Relaxed crystal structures

Co2NiCu3As3 (P63/mmc), relaxed in r2SCAN+rVV10:
{"group": "P6_3/mmc", "cell": {"a": 4.071, "c": 15.545}, "sites": [["Co", "4f", "1/3", "2/3", 0.5864], ["Ni", "2c", "1/3", "2/3", 0.25], ["Cu", "2a", 0, 0, 0], ["Cu", "4e", 0, 0, 0.1674], ["As", "2d", "1/3", "2/3", 0.75], ["As", "4f", "1/3", "2/3", 0.0789]]}

Co2NiCu3As3 (Amm2), relaxed in r2SCAN+rVV10:
{"group": "Amm2", "cell": {"a": 3.595, "b": 10.493, "c": 6.05}, "sites": [["Ni", "2a", 0, 0, 0.25], ["Co", "4d", 0, 0.1266, 0.8762], ["Cu", "2b", 0.5, 0, 0.5677], ["Cu", "4e", 0.5, 0.2997, 0.7138], ["As", "4d", 0, 0.3315, 0.0052], ["As", "2b", 0.5, 0, -0.0164]]}

Co2NiCu3As3 (C2/m), relaxed in r2SCAN+rVV10:
{"group": "C2/m", "cell": {"a": 101.553, "b": 3.484, "c": 5.144, "beta": 89.97}, "sites": [["Cu", "4i", 0.0001, 0, 0.25], ["Cu", "4i", 0.0125, 0.5, -0.0006], ["Cu", "4i", 0.0125, 0.5, 0.5006], ["Cu", "4i", 0.0249, 0, 0.25], ["Cu", "4i", 0.0248, 0, 0.75], ["Cu", "4i", 0.0374, 0.5, 0.0018], ["Cu", "4i", 0.0374, 0.5, 0.4984], ["Cu", "4i", 0.05, 0, 0.2498], ["Cu", "4i", 0.0495, 0, 0.7502], ["Cu", "4i", 0.0624, 0.5, -0.0048], ["Cu", "4i", 0.0623, 0.5, 0.5036], ["Cu", "4i", 0.0747, 0, 0.7449], ["As", "4i", 0.0766, 0, 0.2497], ["Ni", "4i", 0.0888, 0.5, -0.0018], ["Ni", "4i", 0.0893, 0.5, 0.4962], ["As", "4i", 0.0992, 0, 0.7546], ["As", "4i", 0.1086, 0.5, 0.235], ["Ni", "4i", 0.1206, 0, -0.0006], ["Ni", "4i", 0.1184, 0, 0.4944], ["As", "4i", 0.1296, 0.5, 0.722], ["As", "4i", 0.1395, 0, 0.2829], ["Co", "4i", 0.1473, 0.5, 0.0046], ["Co", "4i", 0.1515, 0.5, 0.5028], ["As", "4i", 0.1587, 0, 0.7935], ["As", "4i", 0.1687, 0.5, 0.2067], ["Co", "4i", 0.1807, 0, 0.001], ["Co", "4i", 0.1756, 0, 0.5007], ["As", "4i", 0.1875, 0.5, 0.7047], ["As", "4i", 0.1975, 0, 0.2976], ["Co", "4i", 0.2044, 0.5, 0.0004], ["Co", "4i", 0.2095, 0.5, 0.5002], ["As", "4i", 0.2163, 0, 0.7973], ["As", "4i", 0.2263, 0.5, 0.2032], ["Co", "4i", 0.2382, 0, 0.0004], ["Co", "4i", 0.2331, 0, 0.5005], ["As", "4i", 0.245, 0.5, 0.7029]]}

Co2NiCu3As3 (P21/m), relaxed in r2SCAN+rVV10:
{"group": "P2_1/m", "cell": {"a": 51.432, "b": 3.491, "c": 5.127, "beta": 92.54}, "sites": [["Cu", "2e", 0.0124, 0.75, 0.1306], ["Cu", "2e", 0.0121, 0.75, 0.6306], ["Cu", "2e", 0.0372, 0.25, 0.3918], ["Cu", "2e", 0.0369, 0.25, 0.8915], ["Cu", "2e", 0.0618, 0.75, 0.1535], ["Cu", "2e", 0.0614, 0.75, 0.6511], ["Cu", "2e", 0.087, 0.25, 0.4133], ["Cu", "2e", 0.0858, 0.25, 0.9132], ["Cu", "2e", 0.1113, 0.75, 0.1787], ["Cu", "2e", 0.1104, 0.75, 0.6695], ["Cu", "2e", 0.1379, 0.25, 0.447], ["Cu", "2e", 0.1335, 0.25, 0.9183], ["As", "2e", 0.1609, 0.75, 0.1313], ["Ni", "2e", 0.181, 0.25, -0.1418], ["Ni", "2e", 0.1862, 0.25, 0.358], ["As", "2e", 0.2011, 0.75, 0.6335], ["As", "2e", 0.222, 0.25, 0.0945], ["Ni", "2e", 0.2456, 0.75, -0.1168], ["Ni", "2e", 0.239, 0.75, 0.3793], ["As", "2e", 0.2619, 0.25, 0.6088], ["As", "2e", 0.2818, 0.75, 0.188], ["Co", "2e", 0.2966, 0.25, -0.0881], ["Co", "2e", 0.3052, 0.25, 0.4151], ["As", "2e", 0.3194, 0.75, 0.7134], ["As", "2e", 0.3392, 0.25, 0.1343], ["Co", "2e", 0.3628, 0.75, -0.0609], ["Co", "2e", 0.3529, 0.75, 0.4345], ["As", "2e", 0.3764, 0.25, 0.649], ["As", "2e", 0.3962, 0.75, 0.2506], ["Co", "2e", 0.4097, 0.25, -0.0401], ["Co", "2e", 0.4198, 0.25, 0.4641], ["As", "2e", 0.4332, 0.75, 0.767], ["As", "2e", 0.4531, 0.25, 0.1823], ["Co", "2e", 0.4766, 0.75, -0.0102], ["Co", "2e", 0.4665, 0.75, 0.4854], ["As", "2e", 0.4901, 0.25, 0.6987]]}

Co2NiCu3As3 (P4/nmm), relaxed in r2SCAN+rVV10:
{"group": "P4/nmm", "origin": 2, "cell": {"a": 3.698, "c": 17.001}, "sites": [["Ni", "2a", 0.75, 0.25, 0], ["Co", "4f", 0.75, 0.25, 0.3344], ["Cu", "2c", 0.25, 0.25, 0.1054], ["Cu", "2c", 0.25, 0.25, 0.4403], ["Cu", "2c", 0.25, 0.25, 0.7707], ["As", "2c", 0.25, 0.25, 0.2483], ["As", "2c", 0.25, 0.25, 0.5807], ["As", "2c", 0.25, 0.25, 0.9102]]}

Cu2As (Amm2), no spin, relaxed in r2SCAN+rVV10:
{"group": "Amm2", "cell": {"a": 3.726, "b": 11.732, "c": 5.952}, "sites": [["Cu", "2a", 0, 0, 0.25], ["Cu", "4d", 0, 0.1435, 0.9269], ["Cu", "2b", 0.5, 0, 0.5534], ["Cu", "4e", 0.5, 0.345, 0.7464], ["As", "4d", 0, 0.3399, 0.0228], ["As", "2b", 0.5, 0, -0.0425]]}

Co2NiCu3As3 (P21/m), relaxed in r2SCAN+rVV10:
{"group": "P2_1/m", "cell": {"a": 7.839, "b": 3.496, "c": 16.864, "beta": 99.92}, "sites": [["Co", "2e", 0.118, 0.25, 0.2054], ["Co", "2e", 0.1659, 0.25, 0.6616], ["Co", "2e", 0.6391, 0.25, 0.4284], ["Co", "2e", 0.8599, 0.25, 0.5671], ["Ni", "2e", 0.3346, 0.25, 0.3413], ["Ni", "2e", 0.3873, 0.25, 0.7979], ["Cu", "2e", 0.1041, 0.25, 0.8615], ["Cu", "2e", 0.2565, 0.25, 0.0044], ["Cu", "2e", 0.5318, 0.25, 0.9469], ["Cu", "2e", 0.6788, 0.25, 0.0941], ["Cu", "2e", 0.8199, 0.25, 0.9001], ["Cu", "2e", 0.9671, 0.25, 0.0476], ["As", "2e", 0.353, 0.25, 0.4769], ["As", "2e", 0.3946, 0.25, 0.1644], ["As", "2e", 0.4621, 0.25, 0.67], ["As", "2e", 0.8325, 0.25, 0.2384], ["As", "2e", 0.8678, 0.25, 0.7057], ["As", "2e", 0.9342, 0.25, 0.4318]]}
